Relaxed surfaces of RuCa2Cl6 (C2/m)

Miller indices refer to the conventional cell with roughly a = 6.7 Å, b = 11.6 Å, c = 6.1 Å, beta = 111.6°. A slab's termination, or an adsorbate's site, needn't be the most stable one. Unless it was free, the lattice is the bulk crystal's, which may come from another functional.

A (001) slab (6 Ca, 18 Cl and 3 Ru atoms), relaxed in r2SCAN+rVV10:
27
Lattice="6.6164 0 0 3.2935 5.7384 0 0 0 29.4356" pbc="T T F"
Cl 6.503 0.196 7.49
Cl 3.526 1.916 7.488
Cl 6.493 3.634 7.488
Ca 2.204 0.006 8.909
Ru 5.508 1.914 8.907
Ca 8.807 3.829 8.909
Cl 4.52 0.197 10.331
Cl 7.489 1.916 10.331
Cl 4.512 3.634 10.301
Cl 5.401 2.099 13.324
Cl 2.423 3.819 13.295
Cl 5.392 5.538 13.295
Ca 1.103 1.91 14.718
Ru 4.404 3.821 14.718
Ca 7.705 5.733 14.718
Cl 3.416 2.104 16.141
Cl 6.384 3.823 16.141
Cl 3.407 5.543 16.111
Cl 0.994 1.707 19.105
Cl 4.295 4.008 19.134
Cl 7.935 5.726 19.105
Ca 3.309 1.898 20.527
Ca 6.616 3.813 20.527
Ru 3.299 5.729 20.529
Cl 5.627 1.708 21.946
Cl 2.315 4.009 21.947
Cl 5.281 5.727 21.947
